Relaxed structures: Ca0.5Pb0.5Zr0.75Hf0.25O3/PbZr0.75Ti0.25O3 on CaZrO3(001)

Each layer is strained to the substrate's lattice, and an alloy is one ordered cell. In a superlattice, the layers' middles were held while the interfaces relaxed.

Bulk Ca0.5Pb0.5Zr0.75Hf0.25O3, strained in its (001) plane, started from a⁻a⁻c⁺ tilts (Ca0.5Pb0.5Zr0.75Hf0.25O3), relaxed in r2SCAN:
{"group": "P-1", "cell": {"a": 5.671, "b": 5.671, "c": 8.228, "alpha": 90.04, "beta": 90.05, "gamma": 90.0}, "sites": [["Ca", "2i", 0.0377, 0.4942, 0.2516], ["Hf", "1h", 0.5, 0.5, 0.5], ["O", "2i", 0.0003, 0.0934, 0.7499], ["O", "2i", 0.1948, 0.6938, 0.9504], ["O", "2i", 0.198, 0.695, 0.5484], ["O", "2i", 0.2935, 0.2081, 0.46], ["O", "2i", 0.2961, 0.2039, 0.0399], ["O", "2i", 0.4583, 0.5721, 0.2512], ["Pb", "2i", 0.476, 0.994, 0.7495], ["Zr", "1a", 0, 0, 0], ["Zr", "1b", 0, 0, 0.5], ["Zr", "1e", 0.5, 0.5, 0]]}

Bulk Ca0.5Pb0.5Zr0.75Hf0.25O3, strained in its (001) plane, started from a⁻a⁻c⁻ tilts (Ca0.5Pb0.5Zr0.75Hf0.25O3), relaxed in r2SCAN:
{"group": "P-1", "cell": {"a": 5.671, "b": 5.671, "c": 8.286, "alpha": 90.0, "beta": 90.03, "gamma": 90.0}, "sites": [["Ca", "2i", 0.0098, 0.4904, 0.2358], ["Hf", "1h", 0.5, 0.5, 0.5], ["O", "2i", 0.0426, 0.0621, 0.251], ["O", "2i", 0.1879, 0.6878, 0.0003], ["O", "2i", 0.1921, 0.31, 0.5515], ["O", "2i", 0.2927, 0.2074, 0.9562], ["O", "2i", 0.3095, 0.8077, 0.4996], ["O", "2i", 0.4391, 0.4578, 0.2521], ["Pb", "2i", 0.4927, 0.0073, 0.2584], ["Zr", "1a", 0, 0, 0], ["Zr", "1b", 0, 0, 0.5], ["Zr", "1e", 0.5, 0.5, 0]]}

A superlattice of the two layers (5 Ca, 3 Hf, 72 O, 19 Pb, 3 Ti and 18 Zr atoms), relaxed in r2SCAN:
120
Lattice="5.671 0 0 0 5.671 0 -0.1769 -0.0353 49.6957" pbc="T T T"
Zr 2.855 2.775 -0.004
Zr 0.047 5.653 0.043
O 4.523 4.01 0.223
O 3.966 1.117 0.422
Pb 0.001 2.693 2.033
O 0.528 0.047 2.075
O 2.469 3.048 2.058
Ca 2.869 5.429 2.065
O 3.941 1.118 3.722
O 4.487 4.02 3.795
Zr -0.005 0.004 4.133
Hf 2.85 2.832 4.114
O 1.182 1.671 4.448
O 1.728 4.546 4.499
O 5.145 0.016 6.177
Ca 2.804 0.215 6.15
O 3.249 2.601 6.162
Pb 0.044 2.97 6.164
O 1.741 4.573 7.82
O 1.161 1.686 7.899
Zr 0.005 0.007 8.228
Zr 2.841 2.843 8.228
O 3.94 1.112 8.635
O 4.52 3.999 8.556
O 0.536 0.011 10.285
Pb -0.028 2.708 10.289
O 2.433 3.081 10.295
Ca 2.875 5.466 10.298
O 3.949 1.133 11.944
O 4.498 4.017 12.012
Zr 0.008 0.011 12.342
Hf 2.843 2.846 12.342
O 1.188 1.675 12.671
O 1.737 4.56 12.739
O 5.15 0.011 14.398
Ca 2.812 0.227 14.385
O 3.253 2.612 14.388
Pb 0.043 2.984 14.394
O 1.158 1.698 16.12
O 1.741 4.582 16.051
Zr -0.002 0.019 16.435
Zr 2.847 2.847 16.446
O 3.932 1.112 16.847
O 4.517 4.011 16.77
O 0.522 0.029 18.487
Pb -0.013 2.736 18.523
O 2.454 3.074 18.508
Ca 2.86 5.455 18.502
O 3.943 1.14 20.154
O 4.488 4.031 20.284
Zr 0.018 0.026 20.513
Hf 2.831 2.827 20.552
O 1.125 1.739 20.813
O 1.716 4.556 20.802
O 5.345 -0.001 22.642
Pb 2.833 0.084 22.631
O 3.174 2.808 22.649
Pb -0.012 2.988 22.689
O 1.724 4.587 24.502
O 1.09 1.771 24.644
Zr -0.02 0.046 24.732
Zr 2.841 2.878 24.778
O 4.591 3.94 24.922
O 3.923 1.124 25.002
O 0.252 5.536 26.822
Pb 2.798 0.046 26.944
Pb 0.015 2.913 26.876
O 2.593 2.943 26.898
O 4.261 1.524 28.666
Zr -0.025 0.017 28.887
O 1.562 1.346 28.943
Ti 2.787 2.856 28.887
O 4.127 4.262 28.854
O 1.377 4.12 29.118
Pb 2.824 0.073 30.884
O 3.009 2.652 30.917
Pb 5.534 2.817 30.94
O 5.433 0.178 30.964
O 1.705 4.596 32.827
Zr -0.059 -0.001 33.037
O 0.998 1.779 33.049
Zr 2.776 2.834 33.037
O 4.554 3.889 33.026
O 3.847 1.073 33.248
Pb 0.004 2.867 35.15
O 0.112 5.465 35.123
O 2.577 3.015 35.177
Pb 2.731 5.616 35.214
O 4.22 1.561 36.99
Zr -0.089 -0.01 37.202
O 1.496 1.337 37.184
Ti 2.747 2.826 37.202
O 3.998 4.315 37.22
O 1.273 4.09 37.414
Pb 2.762 0.035 39.191
O 2.916 2.636 39.227
O 5.381 0.186 39.281
Pb 5.489 2.785 39.254
O 1.644 4.59 41.203
O 0.908 1.792 41.296
Zr -0.122 -0.03 41.365
Zr 2.71 2.79 41.36
O 4.458 3.906 41.403
O 3.781 1.06 41.557
O 0.121 0.069 43.457
Pb -0.034 2.659 43.48
O 2.446 2.941 43.498
Pb 2.653 5.465 43.506
O 4.026 1.457 45.346
O 4.054 4.208 45.389
Ti 2.719 2.751 45.535
Zr -0.162 5.6 45.547
O 1.224 1.57 45.656
O 1.377 4.297 45.714
Pb -0.11 2.665 47.504
O 2.906 2.88 47.541
Pb 2.677 5.406 47.527
O 5.286 0.138 47.618
O 0.902 1.755 49.475
O 1.604 4.559 49.487
